Relaxed structures: TiAl(101) on ZrO2(001) (tetragonal zirconia structure)

The metal film is strained to fit the substrate, and the learned potential PET-MAD placed it. DFT then relaxed the substrate's upper half and the film's two nearest planes, with the rest of the film rigid.

The substrate's slab alone (48 O and 24 Zr atoms), relaxed in r2SCAN+rVV10:
72
Lattice="3.5935 7.187 0 -7.187 7.187 0 0 0 29.4918" pbc="T T F"
O -1.832 3.592 5.5
O 1.761 3.592 5.5
O -5.426 7.185 5.5
O -1.832 7.185 5.5
O 1.761 7.185 5.5
O -1.832 10.779 5.5
Zr -0.037 3.592 6.444
Zr -3.631 7.185 6.444
Zr -0.037 7.185 6.444
Zr 3.556 7.185 6.444
Zr -3.631 10.779 6.444
Zr -0.037 10.779 6.444
O -0.031 1.795 7.387
O -3.624 5.389 7.387
O -0.031 5.389 7.387
O -3.624 8.982 7.387
O -0.031 8.982 7.387
O -3.624 12.576 7.387
O -1.819 3.592 8.101
O 1.775 3.592 8.101
O -5.412 7.186 8.101
O -1.819 7.186 8.101
O 1.775 7.186 8.101
O -1.819 10.779 8.101
Zr -1.796 1.796 9.085
Zr -5.389 5.389 9.085
Zr -1.796 5.389 9.085
Zr 1.798 5.389 9.085
Zr -5.389 8.983 9.085
Zr -1.796 8.983 9.085
O 0 1.797 10.118
O -3.594 5.39 10.118
O 0 5.39 10.118
O -3.593 8.984 10.118
O 0 8.984 10.118
O -3.593 12.577 10.118
O -1.799 3.589 10.739
O 1.792 3.596 10.739
O -5.394 7.184 10.737
O -1.802 7.187 10.74
O 1.794 7.19 10.738
O -1.801 10.781 10.738
Zr -3.59 3.589 11.729
Zr 0.005 3.593 11.736
Zr -7.181 7.188 11.733
Zr -3.592 7.187 11.735
Zr 0.004 7.191 11.73
Zr -3.59 10.781 11.734
O -0.11 1.795 12.703
O -3.594 5.383 12.69
O -0.009 5.395 12.691
O -3.755 8.986 12.684
O -0.16 8.984 12.691
O -3.598 12.58 12.694
O -1.886 3.587 13.467
O 1.7 3.606 13.474
O -5.476 7.176 13.471
O -1.907 7.189 13.476
O 1.701 7.194 13.464
O -1.905 10.779 13.474
Zr -1.641 1.796 14.399
Zr -2.139 5.386 14.402
Zr 1.455 5.398 14.405
Zr -5.251 8.984 14.384
Zr -1.648 8.983 14.398
Zr -2.139 12.577 14.407
O 0.118 1.799 15.339
O -3.901 5.377 15.333
O -0.312 5.393 15.331
O -3.482 8.981 15.318
O 0.126 8.98 15.329
O -3.907 12.597 15.336

The substrate's slab alone (48 O and 24 Zr atoms), relaxed in r2SCAN+rVV10:
72
Lattice="3.5935 7.187 0 -7.187 7.187 0 0 0 29.4918" pbc="T T F"
O -1.832 3.592 5.5
O 1.761 3.592 5.5
O -5.426 7.185 5.5
O -1.832 7.185 5.5
O 1.761 7.185 5.5
O -1.832 10.779 5.5
Zr -0.037 3.592 6.444
Zr -3.631 7.185 6.444
Zr -0.037 7.185 6.444
Zr 3.556 7.185 6.444
Zr -3.631 10.779 6.444
Zr -0.037 10.779 6.444
O -0.031 1.795 7.387
O -3.624 5.389 7.387
O -0.031 5.389 7.387
O -3.624 8.982 7.387
O -0.031 8.982 7.387
O -3.624 12.576 7.387
O -1.819 3.592 8.101
O 1.775 3.592 8.101
O -5.412 7.186 8.101
O -1.819 7.186 8.101
O 1.775 7.186 8.101
O -1.819 10.779 8.101
Zr -1.796 1.796 9.085
Zr -5.389 5.389 9.085
Zr -1.796 5.389 9.085
Zr 1.798 5.389 9.085
Zr -5.389 8.983 9.085
Zr -1.796 8.983 9.085
O 0 1.797 10.118
O -3.594 5.39 10.118
O 0 5.39 10.118
O -3.593 8.984 10.118
O 0 8.984 10.118
O -3.593 12.577 10.118
O -1.798 3.593 10.73
O 1.796 3.593 10.73
O -5.391 7.187 10.73
O -1.798 7.187 10.73
O 1.796 7.187 10.73
O -1.798 10.78 10.73
Zr -0.001 3.588 11.728
Zr -3.595 7.181 11.728
Zr -0.001 7.181 11.728
Zr -3.595 10.775 11.728
Zr -0.001 10.775 11.728
Zr -3.595 14.368 11.728
O -0.005 1.791 12.699
O -3.599 5.385 12.699
O -0.005 5.385 12.699
O -3.599 8.978 12.699
O -0.005 8.978 12.699
O -3.599 12.572 12.699
O -1.808 3.587 13.439
O 1.786 3.587 13.439
O -5.401 7.181 13.439
O -1.808 7.181 13.439
O 1.786 7.181 13.439
O -1.808 10.774 13.439
Zr -1.816 5.384 14.374
Zr 1.777 5.384 14.374
Zr -5.41 8.977 14.374
Zr -1.816 8.977 14.374
Zr 1.777 8.977 14.374
Zr -1.816 12.571 14.374
O -0.018 1.79 15.314
O -3.611 5.384 15.314
O -0.018 5.384 15.314
O -3.611 8.977 15.314
O -0.018 8.977 15.314
O -3.611 12.571 15.314

The strained film alone (24 Al and 24 Ti atoms), relaxed in r2SCAN+rVV10:
48
Lattice="3.5935 7.187 0 -7.187 7.187 0 0 0 29.4918" pbc="T T F"
Al -1.567 1.744 17.368
Al -0.369 4.139 17.368
Al -4.561 6.535 17.368
Al 0.829 6.535 17.368
Al -3.363 8.931 17.368
Al -2.165 11.326 17.368
Ti -3.066 4.162 17.531
Ti -1.868 6.558 17.531
Ti -6.06 8.953 17.531
Ti -0.67 8.953 17.531
Ti -4.862 11.349 17.531
Ti -3.665 13.745 17.531
Al -0.232 0.917 19.809
Ti -1.728 3.304 19.824
Al 0.965 3.312 19.809
Al -3.227 5.708 19.809
Ti -0.53 5.7 19.824
Al 2.163 5.708 19.809
Ti -4.723 8.095 19.824
Al -2.029 8.104 19.809
Ti 0.667 8.095 19.824
Ti -3.525 10.491 19.824
Al -0.831 10.499 19.809
Ti -2.327 12.887 19.824
Ti -0.369 2.459 22.154
Ti -4.561 4.854 22.154
Al -1.866 4.854 22.154
Ti 0.829 4.854 22.154
Al -6.059 7.25 22.154
Ti -3.363 7.25 22.154
Al -0.668 7.25 22.154
Ti 2.027 7.25 22.154
Al -4.861 9.646 22.154
Ti -2.166 9.646 22.154
Al 0.529 9.646 22.154
Al -3.663 12.041 22.154
Ti -3.204 4.079 24.462
Al -0.509 4.079 24.462
Al -4.702 6.475 24.462
Ti -2.007 6.475 24.462
Al 0.688 6.475 24.462
Ti -6.199 8.871 24.462
Al -3.504 8.87 24.462
Ti -0.809 8.87 24.462
Al 1.886 8.87 24.462
Ti -5.001 11.266 24.462
Al -2.306 11.266 24.462
Ti -3.803 13.662 24.462
